Relaxed structures from a DFT study of these cases:
- a Ga vacancy near the interface of amorphous Al2O3 on amorphous InGaZnO4
- a Ga vacancy with added H near the interface of amorphous Al2O3 on amorphous InGaZnO4

They can include metastable forms and reference structures, such as a clean host or a free molecule. Learned potentials proposed many of the starting structures, and made any amorphous part.

A periodic cell (Al52Ga19In20O158Zn20, charge +3), relaxed in r2SCAN:
269
Lattice="11 0 0 0 11 0 0 0 25.6374" pbc="T T T"
O 7.559 9.517 0.239
Ga 8.305 3.741 0.309
O 0.266 9.935 0.258
In 2.583 3.951 0.531
O 5.68 7.208 0.632
Zn 6.908 0.28 0.694
Zn 3.547 0.528 0.692
In 9.396 9.106 1.034
Ga 5.707 5.325 1.054
O 8.976 5.299 1.119
In 10.939 6.151 1.118
In 3.576 7.526 1.11
O 1.391 7.731 1.14
O 5.835 3.26 1.168
O 3.852 5.386 1.383
O 9.101 2.63 1.601
O 3.153 2.174 1.733
Zn 10.99 2.917 1.652
O 0.441 0.991 1.769
O 3.293 9.901 1.75
Zn 1.428 9.634 1.858
O 0.944 4.504 2.15
O 5.775 0.309 2.377
Ga 5.639 2.142 2.543
O 9.614 7.542 2.491
O 8.788 10.594 2.501
O 6.398 5.601 2.845
Zn 8.449 5.795 2.966
Ga 10.362 0.331 3.077
O 4.319 7.743 3.102
Ga 2.782 2.006 3.517
Zn 8.774 2.898 3.462
O 0.367 9.742 3.517
In 4.218 9.924 3.631
O 1.03 6.742 3.712
O 7.061 2.174 3.762
O 4.524 2.747 3.946
Zn 4.918 4.777 3.858
Ga 1.308 4.899 3.947
Ga 10.678 7.973 3.928
In 7.357 0.008 4.081
Zn 2.858 7.143 4.219
In 6.088 7.397 4.244
O 1.527 3.029 4.313
O 9.355 4.5 4.298
O 10.021 1.419 4.521
O 6.025 9.471 4.53
O 2.897 0.475 4.564
O 3.172 5.217 4.581
O 7.966 6.882 4.972
O 2.949 8.832 5.132
Zn 1.487 10.055 5.108
Ga 5.746 2.541 5.426
O 6.207 4.329 5.46
Zn 10.996 3.012 5.574
O 10.564 8.167 5.718
O 8.492 10.112 5.7
O 6.622 1.062 5.92
O 0.767 4.925 5.867
In 8.289 4.99 6.003
O 5.2 6.935 6.099
In 2.687 4.128 6.403
In 9.802 0.517 6.505
In 8.637 8.177 6.596
O 4.232 2.594 6.719
Zn 0.29 6.591 6.673
Zn 2.775 0.933 6.763
O 0.811 10.688 6.818
O 9.664 2.668 7.027
In 3.761 8.108 6.962
O 1.496 2.506 7.086
Zn 5.584 5.311 7.102
O 4.355 10.281 7.227
In 6.547 10.624 7.317
O 9.408 6.261 7.406
O 1.713 7.673 7.496
O 3.757 5.258 7.816
O 7.263 4.518 7.892
O 7.094 8.733 7.938
Ga 0.896 9.22 8.007
O 8.463 0.418 8.145
In 7.993 2.54 8.509
Ga 4.47 2.373 8.561
O 6.101 1.591 8.725
In 0.184 3.003 8.688
O 10.165 9.013 8.676
O 3.288 0.99 8.946
O 4.251 8.257 9.029
Zn 8.618 5.483 9.073
Ga 4.014 10.213 9.072
O 2.059 9.702 9.418
O 10.982 1.115 9.534
O 9.389 3.741 9.639
Ga 3.533 5.23 9.635
In 6.227 8.091 9.77
O 1.643 3.893 9.903
Zn 1.679 0.488 10.042
O 4.235 3.477 10.018
In 9.393 10.929 9.96
O 5.312 6.049 10.127
O 8.056 7.104 10.128
Ga 9.765 7.936 10.115
O 5.539 10.169 10.258
O 2.421 6.355 10.53
Zn 2.835 8.142 10.457
Zn 6.216 1.021 10.632
O 8.084 1.453 10.608
O 10.387 6.474 10.951
Ga 2.808 2.969 11.143
O 9.697 9.399 11.311
O 5.579 5.772 11.517
In 0.968 5.258 11.562
O 2.168 1.36 11.664
In 9.177 2.775 11.752
Zn 8.661 6.286 12.017
O 3.296 9.275 11.955
O 5.168 1.197 12.222
O 5.897 7.957 12.169
O 10.985 3.519 12.307
O 4.997 6.791 12.261
Zn 4.938 10.23 12.346
O 2.819 4.265 12.412
O 8.2 4.528 12.404
O 10.122 0.966 12.795
Ga 0.92 1.333 13.018
Ga 9.847 9.116 13.137
O 8.472 7.812 13.269
Ga 2.149 9.306 13.31
O 0.577 8.305 13.386
Ga 5.942 2.023 13.622
O 0.427 5.622 13.621
O 7.787 2.187 13.711
Zn 4.011 4.392 13.803
O 5.849 3.851 13.922
Ga 6.801 8.31 13.87
Al 7.749 4.069 14.038
O 6.265 10.082 13.97
O 1.57 10.875 13.998
Al 0.057 3.98 14.111
O 1.056 2.538 14.344
Al 0.589 7 14.621
O 9.575 9.964 14.715
In 9.318 1.08 14.811
O 9.427 3.738 14.869
O 3.155 9.117 14.926
O 7.508 5.623 14.985
O 5.326 1.425 15.312
O 4.16 5.777 15.282
O 5.747 7.608 15.284
O 2.047 6.789 15.533
Al 3.731 7.544 15.547
Al 6.193 10.889 15.579
O 3.175 3.482 15.699
O 10.263 7.247 15.717
Al 2.09 10.447 15.703
Al 5.878 5.711 15.79
O 0.72 4.293 16.034
Al 1.424 2.523 16.084
Al 2.426 5.089 16.08
Al 8.674 6.501 16.073
O 7.798 0.327 16.184
Al 9.906 8.992 16.212
O 2.365 1.055 16.302
O 8.202 8.26 16.322
O 0.606 9.639 16.347
Al 4.65 2.742 16.385
O 10.584 1.883 16.485
Al 9.784 3.544 16.697
O 5.791 4.108 16.692
O 5.539 9.739 16.75
Al 6.568 8.235 16.959
O 8.925 5.126 17.181
O 8.074 2.791 17.264
O 6.672 6.394 17.36
O 3.948 7.688 17.357
Al 7.281 4.318 17.635
O 2.81 10.16 17.596
Al 7.883 1.123 17.769
O 2.521 5.266 17.831
O 4.348 1.996 17.927
Al 4.273 9.342 17.914
O 1.588 2.628 18.026
Al 2.69 1.106 18.145
Al 1.06 9.601 18.062
Al 2.748 6.887 18.436
O 10.182 9.111 18.414
O 10.34 3.518 18.492
O 6.48 0.506 18.648
Al 10.907 1.788 18.612
O 1.398 7.974 18.581
O 9.346 0.79 18.706
Al 1.166 4.325 18.655
O 6.744 8.512 18.72
O 0.942 0.225 18.783
O 0.127 5.766 18.851
Al 9.468 5.061 19.213
Al 7.211 6.784 19.162
O 7.478 4.764 19.332
O 8.956 6.861 19.294
Al 10.707 7.447 19.253
Al 5.154 1.529 19.483
Al 9.487 10.285 19.619
O 4.569 9.351 19.672
Al 6.399 9.974 19.838
O 3.388 0.891 19.856
O 3.477 6.741 20.011
O 0.476 1.923 20.405
O 1.881 4.267 20.351
O 5.963 6.401 20.366
O 6.017 2.818 20.457
O 8.023 10.178 20.514
Al 0.995 0.21 20.698
Al 6.163 4.634 20.815
Al 4.87 7.766 20.815
O 2.092 9.781 20.83
O 5.594 0.371 20.898
O 9.785 4.738 20.934
O 0.127 7.496 20.978
O 10.482 10.344 21.03
Al 3.778 10.494 20.971
Al 2.955 5.475 21.118
Al 1.289 3.006 21.476
O 6.229 8.799 21.475
O 4.389 4.572 21.657
Al 6.62 1.685 21.836
Al 0.061 5.809 21.82
Al 1.677 8.198 21.778
O 3.617 8.287 22.035
O 1.823 6.303 22.184
Al 7.615 9.644 22.158
O 8.284 2.364 22.258
O 7.207 4.873 22.309
Al 8.898 4.216 22.4
O 1 0.495 22.509
O 2.685 2.472 22.501
O 0.419 3.979 22.633
O 3.874 10.968 22.767
Al 4.138 3.372 22.935
Al 10.623 10.261 22.852
O 7.011 0.131 23.024
O 9.088 9.103 22.991
O 5.61 2.405 23.14
O 9.784 5.961 23.085
Al 2.462 0.869 23.314
O 0.789 8.888 23.274
O 5.043 6.483 23.564
Al 6.592 5.789 23.707
Al 4.153 7.948 23.662
Al 9.285 7.483 23.761
Al 5.36 10.872 23.75
Al 8.713 1.734 23.88
O 10.02 0.553 24.187
O 9.334 3.552 24.225
O 7.589 7.199 24.204
Al 0.124 3.936 24.338
O 5.37 9.165 24.254
O 4.05 3.489 24.703
O 2.85 8.102 24.808
O 2.15 0.53 24.975
Al 5.716 2.674 25.026
Al 1.055 8.425 25.017
O 6.696 4.633 25.092
O 7.503 1.979 25.187
O 1.021 5.165 25.199
O 10.28 7.684 25.222
Al 6.558 8.255 25.203
O 5.193 0.836 25.251
O 0.625 2.593 25.369
Al 0.449 0.761 25.516

A periodic cell (Al52Ga19In20O158Zn20, charge +1, net moment 2 μB), relaxed in r2SCAN:
269
Lattice="11 0 0 0 11 0 0 0 25.6374" pbc="T T T"
O 7.586 9.496 0.217
O 0.284 9.925 0.247
Ga 8.289 3.745 0.318
In 2.57 3.942 0.496
O 5.7 7.181 0.635
Zn 6.952 0.259 0.714
Zn 3.568 0.521 0.686
Ga 5.688 5.299 1.089
O 8.962 5.317 1.092
In 10.939 6.149 1.148
In 3.576 7.514 1.096
O 1.388 7.721 1.127
In 9.414 9.099 1.06
O 5.865 3.231 1.185
O 3.833 5.384 1.307
O 3.096 2.189 1.639
O 9.066 2.651 1.62
Zn 10.964 2.894 1.643
O 3.336 9.812 1.623
O 0.403 0.977 1.753
Zn 1.461 9.632 1.86
O 0.915 4.473 2.149
O 5.798 0.286 2.351
O 9.607 7.529 2.515
O 8.777 10.602 2.48
Ga 5.761 2.112 2.581
O 6.38 5.551 2.879
Zn 8.421 5.795 2.951
Ga 10.355 0.308 3.095
O 4.295 7.687 3.098
Ga 2.813 2 3.428
Zn 8.799 2.866 3.511
O 0.365 9.718 3.491
In 4.246 9.875 3.534
O 1.03 6.726 3.674
O 7.116 2.079 3.85
O 4.561 2.679 3.9
Ga 1.311 4.885 3.929
Zn 4.979 4.689 3.996
Ga 10.687 7.963 3.955
O 2.858 0.357 4.207
In 7.367 10.917 4.167
O 1.601 3.008 4.325
O 9.305 4.531 4.271
Zn 2.85 7.119 4.268
In 6.002 7.321 4.338
O 10.065 1.447 4.51
O 3.178 5.188 4.539
O 6.02 9.383 4.463
O 7.887 6.887 5.053
O 2.954 8.825 5.119
Zn 1.547 10.12 5.053
Ga 5.686 2.404 5.508
Zn 0.007 2.978 5.58
O 6.138 4.213 5.573
O 8.706 10.07 5.57
O 10.577 8.106 5.739
O 0.777 4.895 5.831
O 6.527 0.868 5.967
In 8.25 4.988 5.993
O 5.015 6.824 6.166
In 2.69 3.985 6.277
In 9.774 0.525 6.545
O 4.077 2.335 6.569
Zn 0.291 6.542 6.693
In 8.631 8.218 6.651
O 0.814 10.685 6.771
Zn 2.66 0.891 6.976
O 9.626 2.641 7.016
In 3.759 8.229 6.995
O 1.391 2.478 7.081
O 4.108 10.379 7.243
Zn 5.626 5.419 7.403
O 9.429 6.264 7.4
O 1.723 7.646 7.524
In 6.349 10.744 7.673
O 7.372 4.512 7.854
O 7.021 8.764 7.926
Ga 0.85 9.2 7.945
O 3.834 4.516 7.964
O 8.378 0.428 8.173
In 7.991 2.585 8.508
Ga 4.313 2.662 8.497
O 6 1.903 8.618
O 10.115 8.989 8.592
In 0.158 2.998 8.708
O 3.197 1.168 9.031
Zn 8.598 5.507 9.051
O 4.206 8.419 9.079
Ga 3.863 10.331 9.119
O 5.543 6.055 9.36
O 1.937 9.744 9.398
O 10.859 1.086 9.495
O 9.401 3.772 9.655
Ga 3.951 5.267 9.745
In 6.208 8 9.806
O 5.59 10.493 9.861
O 1.583 3.776 9.978
In 9.243 10.968 10.027
Zn 1.552 0.515 10.074
O 8.152 7.08 10.137
Ga 9.814 7.943 10.077
O 4.346 3.449 10.272
Zn 2.759 8.122 10.385
Zn 6.006 1.348 10.536
O 2.628 6.268 10.515
O 7.966 1.546 10.607
O 10.541 6.575 11.002
Ga 2.805 2.936 11.165
O 9.733 9.413 11.277
In 1.052 5.23 11.519
O 2.132 1.326 11.687
In 9.16 2.816 11.722
O 3.263 9.396 11.803
O 6.093 8.504 11.905
Zn 8.749 6.283 11.985
Zn 5.104 10.171 12.113
O 5.173 1.131 12.241
O 10.95 3.548 12.317
O 8.171 4.555 12.405
O 2.754 4.17 12.512
O 4.802 6.229 12.486
O 10.1 0.985 12.762
O 3.928 6.957 12.894
Ga 0.893 1.345 13.023
Ga 9.881 9.063 13.091
Ga 2.216 9.393 13.239
O 8.521 7.76 13.297
O 0.652 8.338 13.35
Ga 5.979 1.926 13.639
O 0.509 5.625 13.601
Ga 6.792 8.421 13.623
O 7.814 2.185 13.746
O 5.845 3.772 13.917
Zn 3.989 4.223 13.871
Al 7.74 4.055 14.034
O 1.546 10.888 14.012
Al 0.068 4.002 14.087
O 6.413 10.17 14.052
O 1.028 2.539 14.36
Al 0.668 7.022 14.562
O 9.609 9.956 14.653
In 9.335 1.062 14.796
O 9.448 3.787 14.869
O 3.162 9.133 14.894
O 7.506 5.585 15.001
O 5.779 7.622 15.206
O 4.171 5.75 15.328
O 5.381 1.42 15.371
O 2.083 6.805 15.535
Al 3.778 7.552 15.499
O 10.311 7.246 15.63
Al 6.269 10.895 15.635
O 3.192 3.46 15.717
Al 2.086 10.436 15.694
Al 5.886 5.733 15.786
Al 8.729 6.492 15.986
Al 1.426 2.524 16.09
O 0.749 4.3 16.06
Al 2.461 5.101 16.079
Al 9.925 8.976 16.116
O 7.883 0.318 16.24
O 2.352 1.044 16.31
Al 4.688 2.741 16.403
O 8.272 8.225 16.361
O 0.595 9.641 16.364
O 10.59 1.893 16.498
Al 9.808 3.567 16.686
O 5.806 4.113 16.699
O 5.57 9.735 16.763
Al 6.604 8.231 16.909
O 8.953 5.164 17.172
O 8.1 2.82 17.265
O 3.966 7.693 17.331
O 6.653 6.402 17.361
Al 7.306 4.356 17.61
O 2.819 10.153 17.598
Al 7.927 1.157 17.792
O 2.542 5.268 17.834
O 4.351 1.996 17.939
Al 4.289 9.335 17.898
O 1.602 2.63 18.036
Al 2.695 1.097 18.145
Al 1.058 9.599 18.078
Al 2.775 6.895 18.415
O 10.359 3.536 18.492
O 10.228 9.12 18.503
O 6.508 0.527 18.645
Al 10.929 1.804 18.617
Al 1.176 4.338 18.64
O 1.423 7.972 18.585
O 6.77 8.523 18.698
O 0.962 0.233 18.793
O 9.371 0.819 18.751
O 0.14 5.78 18.863
Al 7.227 6.802 19.142
Al 9.482 5.074 19.215
O 7.498 4.767 19.319
O 8.968 6.865 19.328
Al 10.72 7.461 19.273
Al 5.167 1.528 19.482
Al 9.508 10.303 19.644
O 4.586 9.349 19.661
Al 6.419 9.974 19.817
O 3.399 0.884 19.861
O 3.501 6.743 19.996
O 1.893 4.274 20.343
O 0.493 1.931 20.414
O 5.984 6.403 20.353
O 6.036 2.815 20.454
O 8.033 10.184 20.517
Al 1.01 0.217 20.708
Al 6.186 4.636 20.796
Al 4.888 7.765 20.801
O 2.1 9.779 20.834
O 5.607 0.364 20.889
O 9.8 4.73 20.938
O 0.143 7.494 20.996
Al 3.793 10.484 20.969
Al 2.975 5.477 21.101
O 10.49 10.369 21.059
Al 1.312 3.015 21.475
O 6.245 8.793 21.464
O 4.406 4.567 21.636
Al 6.632 1.673 21.833
Al 0.08 5.804 21.825
Al 1.691 8.199 21.785
O 3.637 8.291 22.024
O 8.297 2.352 22.25
O 1.849 6.301 22.178
Al 7.626 9.635 22.154
O 7.216 4.867 22.303
Al 8.902 4.211 22.396
O 1.024 0.497 22.517
O 2.711 2.471 22.488
O 0.447 3.986 22.637
O 3.893 10.962 22.766
Al 4.165 3.371 22.923
Al 10.636 10.262 22.867
O 7.015 0.116 23.018
O 9.096 9.091 22.988
O 5.633 2.404 23.131
O 9.799 5.958 23.085
Al 2.486 0.874 23.315
O 0.798 8.887 23.276
O 5.046 6.463 23.54
Al 6.592 5.769 23.712
Al 4.161 7.928 23.654
Al 9.289 7.475 23.768
Al 5.375 10.849 23.757
Al 8.726 1.735 23.878
O 10.025 0.545 24.179
O 9.328 3.555 24.208
O 7.591 7.179 24.196
Al 0.112 3.941 24.337
O 5.379 9.14 24.255
O 4.065 3.475 24.687
O 2.844 8.06 24.778
O 2.16 0.538 24.97
Al 5.726 2.658 25.031
Al 1.058 8.41 25.02
O 6.685 4.609 25.091
O 5.212 0.824 25.241
O 7.518 1.965 25.181
O 1.004 5.164 25.203
O 10.278 7.679 25.226
Al 6.572 8.234 25.212
O 0.599 2.585 25.352
Al 0.458 0.752 25.518

A periodic cell (Al52Ga19In20O158Zn20, charge +2, net moment 1 μB), relaxed in r2SCAN:
269
Lattice="11 0 0 0 11 0 0 0 25.6374" pbc="T T T"
O 7.586 9.499 0.213
Ga 8.299 3.759 0.321
O 0.28 9.926 0.251
In 2.574 3.94 0.505
Zn 6.971 0.271 0.691
Zn 3.559 0.516 0.654
O 5.698 7.196 0.663
Ga 5.692 5.305 1.091
O 8.974 5.324 1.119
In 3.564 7.5 1.09
O 1.382 7.72 1.146
In 9.411 9.087 1.063
O 5.856 3.22 1.188
In 10.949 6.142 1.176
O 3.838 5.375 1.334
O 3.102 2.182 1.628
O 9.066 2.646 1.61
Zn 10.964 2.892 1.639
O 3.337 9.798 1.582
O 0.412 0.974 1.757
Zn 1.46 9.639 1.858
O 0.926 4.453 2.186
O 5.816 0.269 2.346
O 9.628 7.544 2.547
O 8.774 10.611 2.458
Ga 5.755 2.098 2.577
O 6.369 5.541 2.884
Zn 8.431 5.816 2.973
Ga 10.35 0.301 3.086
O 4.26 7.673 3.109
Ga 2.809 1.985 3.409
Zn 8.791 2.855 3.496
O 0.374 9.721 3.505
In 4.257 9.85 3.479
O 1.013 6.689 3.733
O 7.107 2.064 3.858
O 4.551 2.651 3.91
Zn 4.935 4.671 3.952
Ga 1.3 4.845 3.978
Ga 10.713 7.977 3.99
O 2.895 0.329 4.138
In 7.344 10.893 4.129
O 9.32 4.508 4.265
Zn 2.833 7.098 4.29
In 5.994 7.3 4.313
O 1.625 2.963 4.378
O 10.059 1.446 4.502
O 5.995 9.365 4.473
O 3.161 5.157 4.588
O 7.896 6.852 4.996
Zn 1.587 10.2 5.026
O 2.916 8.817 5.148
Ga 5.68 2.372 5.5
O 6.105 4.194 5.533
O 8.73 10.011 5.461
Zn 0.05 2.894 5.623
O 10.626 8.082 5.801
O 0.779 4.816 5.896
O 6.546 0.851 5.986
In 8.231 4.943 5.955
O 5.011 6.8 6.144
In 2.722 3.912 6.324
In 9.701 0.49 6.482
In 8.622 8.195 6.592
O 4.118 2.263 6.659
Zn 0.223 6.443 6.728
O 0.768 10.708 6.717
In 3.777 8.233 6.965
O 9.652 2.582 7.051
Zn 2.692 0.805 7.182
O 1.448 2.423 7.191
Zn 5.612 5.317 7.28
O 9.335 6.225 7.385
O 4.066 10.297 7.452
O 1.678 7.566 7.593
O 6.944 8.709 7.75
In 6.234 10.712 7.673
O 7.338 4.372 7.787
Ga 0.722 9.169 7.772
O 3.903 4.48 7.999
O 8.343 0.374 8.14
In 7.938 2.486 8.5
O 10.003 9 8.482
Ga 4.349 2.559 8.597
In 0.101 2.986 8.716
O 5.985 1.72 8.763
Zn 8.433 5.479 9.014
O 4.069 8.153 9.084
O 3.273 1.041 9.207
O 5.788 5.966 9.343
O 1.795 9.65 9.293
Ga 3.778 10.016 9.448
O 9.303 3.777 9.644
Zn 2.113 7.559 9.627
In 6.188 7.98 9.573
O 10.846 1.148 9.658
Ga 4.156 5.264 9.752
O 5.69 10.149 9.855
Zn 1.54 0.435 10.011
O 1.454 3.838 10.019
Ga 9.894 7.925 10.022
In 9.268 10.904 9.956
O 8.239 7.067 10.173
O 4.341 3.454 10.311
O 0.301 6.86 10.313
Zn 6.087 0.926 10.644
O 7.981 1.456 10.643
O 2.881 6.145 10.668
Ga 2.748 3.069 11.129
O 9.71 9.354 11.198
In 1.074 5.307 11.512
O 2.107 1.421 11.635
In 9.012 2.95 11.63
O 3.24 9.722 11.605
Zn 8.105 6.565 12.101
O 6.144 7.631 12.227
O 5.162 1.382 12.262
O 4.865 6.862 12.285
O 10.877 3.266 12.375
O 8.21 4.725 12.433
Zn 3.61 0.395 12.524
O 2.626 4.109 12.645
O 10.161 0.456 12.816
Ga 0.75 1.389 12.892
O 4.011 7.38 13.052
Ga 2.267 9.247 13.082
Ga 9.908 9.476 13.08
O 8.474 8.078 13.266
O 0.617 8.426 13.303
O 0.25 5.632 13.436
Ga 6.11 1.978 13.669
O 7.95 2.244 13.653
Zn 4.081 4.302 13.78
O 1.932 10.987 13.78
O 5.934 3.834 13.907
Ga 6.806 8.556 13.901
Al 0.015 3.971 14.112
Al 7.785 4.152 14.052
O 6.454 10.292 14.104
O 0.694 2.309 14.441
Al 0.586 7.027 14.436
O 3.184 9.135 14.806
O 9.601 9.981 14.842
In 9.417 1.073 14.871
O 9.399 3.847 14.951
O 7.523 5.693 14.998
O 4.221 5.771 15.27
O 2.088 6.762 15.279
O 5.796 7.675 15.299
O 5.405 1.488 15.352
Al 3.771 7.557 15.402
O 3.207 3.462 15.626
O 10.344 7.249 15.644
Al 2.164 10.469 15.563
Al 6.284 10.969 15.696
O 0.816 4.32 15.834
Al 5.906 5.787 15.815
Al 2.481 5.113 15.961
Al 8.769 6.516 16.016
Al 1.402 2.54 16.07
Al 9.988 8.974 16.245
O 7.874 0.457 16.27
O 2.337 1.065 16.257
O 0.712 9.654 16.272
Al 4.686 2.797 16.379
O 8.285 8.217 16.4
O 10.538 1.945 16.613
O 5.807 4.162 16.691
Al 9.684 3.565 16.764
O 5.61 9.769 16.797
Al 6.63 8.251 16.972
O 8.93 5.205 17.219
O 3.908 7.726 17.258
O 8.044 2.893 17.377
O 6.629 6.41 17.423
O 2.88 10.227 17.578
Al 7.251 4.446 17.68
O 2.496 5.312 17.727
Al 7.913 1.216 17.852
O 4.357 2.038 17.908
Al 4.298 9.341 17.884
O 1.613 2.68 17.982
Al 1.139 9.662 17.991
Al 2.71 1.13 18.104
O 10.22 9.164 18.341
Al 2.755 6.916 18.371
O 10.38 3.596 18.501
Al 10.928 1.837 18.597
Al 1.191 4.373 18.634
O 1.428 8.035 18.552
O 0.972 0.263 18.749
O 6.493 0.556 18.658
O 6.774 8.541 18.739
O 9.365 0.858 18.78
O 0.163 5.829 18.841
Al 9.5 5.133 19.224
Al 7.241 6.834 19.21
Al 10.751 7.509 19.245
O 8.992 6.929 19.336
O 7.504 4.84 19.38
Al 5.158 1.575 19.473
Al 9.51 10.309 19.598
O 4.581 9.373 19.653
O 3.398 0.937 19.835
Al 6.411 10.009 19.833
O 3.496 6.753 19.946
O 1.911 4.292 20.32
O 0.512 1.952 20.382
O 6.035 2.855 20.448
O 5.977 6.444 20.402
O 8.045 10.194 20.501
Al 1.019 0.232 20.674
Al 6.178 4.671 20.835
Al 4.872 7.804 20.79
O 2.131 9.811 20.828
O 5.595 0.406 20.885
O 9.815 4.77 20.935
Al 3.803 10.548 20.945
O 0.166 7.533 20.968
O 10.517 10.34 20.999
Al 2.978 5.507 21.086
Al 1.315 3.036 21.461
O 6.226 8.844 21.465
O 4.401 4.598 21.645
Al 6.63 1.707 21.835
Al 0.081 5.843 21.82
Al 1.703 8.226 21.78
O 3.627 8.253 22.028
Al 7.63 9.659 22.146
O 8.302 2.375 22.246
O 1.841 6.312 22.164
O 7.226 4.887 22.325
Al 8.918 4.238 22.398
O 1.009 0.516 22.482
O 2.709 2.487 22.479
O 0.442 3.993 22.631
Al 10.639 10.27 22.834
O 3.888 10.973 22.752
Al 4.156 3.394 22.931
O 7.009 0.135 23.007
O 9.1 9.106 22.97
O 5.633 2.439 23.129
O 9.803 5.987 23.078
Al 2.472 0.882 23.293
O 0.8 8.903 23.269
O 5.044 6.452 23.599
Al 6.6 5.778 23.736
Al 4.151 7.914 23.662
Al 5.369 10.845 23.746
Al 9.285 7.496 23.772
Al 8.732 1.752 23.872
O 10.027 0.552 24.161
O 9.333 3.575 24.212
O 7.591 7.195 24.205
Al 0.122 3.941 24.337
O 5.363 9.139 24.255
O 4.063 3.483 24.694
O 2.826 8.043 24.777
O 2.147 0.536 24.947
Al 5.723 2.656 25.032
Al 1.048 8.413 25.019
O 6.698 4.623 25.118
O 5.213 0.825 25.229
O 7.52 1.973 25.173
O 1.006 5.158 25.224
O 10.279 7.681 25.229
Al 6.558 8.241 25.218
O 0.595 2.582 25.354
Al 0.451 0.749 25.509
